Relaxed point defects in In2Ge2O7 (C2/m)

Each is one defect in a periodic cell, named by the atoms that it adds and removes. Nearby atoms may have rearranged, and its site needn't be the most stable one. Unless it was free, the lattice is the bulk crystal's, which may come from another functional.

Fe in place of one In atom (FeGe12In11O42, atomic moments summing to 4.8 μB), loosely relaxed in r2SCAN:
66
Lattice="2.1418 0 -9.6541 1.0709 -8.8242 -4.827 -10.0512 -4.4121 -0.0045" pbc="T T T"
O -5.642 -11.703 -13.478
O -2.039 -10.314 -13.46
O 0.303 -8.819 -13.149
O -4.131 -8.863 -12.515
Ge -2.372 -8.834 -12.536
Ge -5.673 -8.84 -11.683
Ge 1.081 -8.824 -11.572
O -1.723 -8.811 -10.902
O 1.712 -4.44 -10.905
O -5.894 -10.281 -10.687
O -5.911 -7.381 -10.703
O 0.697 -7.353 -10.667
O -2.614 -5.855 -10.645
In -4.603 -6.052 -9.663
In -4.544 -11.534 -9.621
In -7.892 -7.163 -9.642
In -1.262 -7.105 -9.612
In 2.129 -6.147 -9.643
In -1.146 -1.694 -9.625
O -6.499 -11.747 -8.634
O -3.191 -10.306 -8.563
O -3.326 -7.372 -8.6
O -6.575 -5.852 -8.635
O 0.183 -5.898 -8.597
O 0.21 -2.964 -8.58
O -7.453 -8.854 -8.365
O -1.015 -8.773 -8.271
O -4.406 -4.317 -8.344
Ge -6.75 -4.362 -7.681
Ge -3.426 -8.832 -7.601
Ge -0.155 -4.438 -7.648
O -1.895 -4.482 -7.506
O -5.012 -9.093 -6.841
Ge -6.753 -8.858 -6.755
Ge 0.016 -8.798 -6.811
O -8.297 -4.453 -6.817
Ge -3.515 -4.394 -6.794
O -5.784 -4.403 -6.166
O -2.496 -8.781 -6.089
O 0.638 -4.457 -6.066
O -7.032 -7.345 -5.886
O -3.635 -5.897 -5.854
O -0.378 -1.483 -5.855
O -7.173 -10.28 -5.774
O -0.107 -7.338 -5.812
O -3.634 -2.923 -5.818
In -5.638 -11.452 -4.88
In -2.219 -7.097 -4.788
In -5.604 -6.151 -4.821
Fe 1.062 -6.091 -4.824
In 1.052 -2.692 -4.826
In -2.295 -1.667 -4.775
O -0.759 -5.936 -3.851
O -4.181 -7.347 -3.78
O -7.535 -5.952 -3.791
O -0.909 -2.912 -3.769
O -8.843 -8.855 -3.484
O -5.413 -4.427 -3.445
Ge -1.04 -4.453 -2.91
Ge -7.82 -4.434 -2.913
O 0.466 -0.112 -2.851
O -2.808 -4.654 -2.728
Ge -4.379 -4.437 -1.998
O -7.208 -4.356 -1.261
O -4.633 -2.984 -1.021
O -1.301 -1.435 -0.998

Fe in place of one In atom (FeGe12In11O42, charge +2, atomic moments summing to 2.9 μB), loosely relaxed in r2SCAN:
66
Lattice="2.1418 0 -9.6541 1.0709 -8.8242 -4.827 -10.0512 -4.4121 -0.0045" pbc="T T T"
O -1.913 -10.282 -13.493
O -6.103 -11.609 -13.401
O 0.392 -8.718 -13.17
O -4.126 -9.108 -12.498
Ge -2.392 -8.863 -12.525
Ge -5.669 -8.888 -11.702
Ge 1.053 -8.817 -11.544
O 1.731 -4.442 -10.951
O -1.694 -8.791 -10.91
O -5.899 -7.385 -10.776
O -5.95 -10.318 -10.722
O 0.7 -7.337 -10.655
O -2.602 -5.833 -10.622
In -4.609 -6.004 -9.665
In -4.534 -11.474 -9.619
In -7.856 -7.185 -9.65
In -1.284 -7.106 -9.586
In 2.127 -6.156 -9.636
In -1.026 -1.615 -9.618
O -6.592 -5.764 -8.705
O -6.455 -11.701 -8.613
O 0.169 -5.882 -8.595
O -3.19 -10.258 -8.526
O -3.439 -7.38 -8.547
O 0.262 -2.96 -8.541
O -7.399 -8.877 -8.361
O -4.437 -4.162 -8.409
O -0.974 -8.73 -8.225
Ge -6.859 -4.348 -7.677
Ge -0.199 -4.438 -7.65
Ge -3.499 -8.827 -7.525
O -1.926 -4.449 -7.445
Ge 0.155 -8.768 -6.849
Ge -3.594 -4.318 -6.823
O -5.064 -9.341 -6.708
Ge -6.8 -8.915 -6.715
O -8.32 -4.596 -6.722
O -5.792 -4.323 -6.24
O -2.519 -8.678 -6.049
O 0.651 -4.512 -6.04
O -7.044 -7.375 -5.902
O 0.164 -7.181 -5.942
O -3.71 -5.846 -5.883
O -0.431 -1.502 -5.872
O -3.653 -2.882 -5.791
O -7.265 -10.337 -5.669
In -5.348 -11.387 -5.087
In -5.63 -6.108 -4.878
Fe 1.037 -6.041 -4.85
In 1.049 -2.626 -4.845
In -2.39 -7.016 -4.695
In -2.313 -1.638 -4.75
O -0.696 -5.912 -4.012
O -4.289 -7.348 -3.758
O -7.489 -5.961 -3.809
O -0.896 -2.899 -3.747
O -8.806 -8.915 -3.584
O -5.386 -4.41 -3.453
Ge -1.019 -4.463 -2.948
Ge -7.727 -4.42 -2.946
O 0.551 -0.138 -2.939
O -2.755 -4.901 -2.844
Ge -4.292 -4.495 -2.052
O -7.16 -4.297 -1.279
O -4.403 -2.997 -1.102
O -1.207 -1.318 -0.944
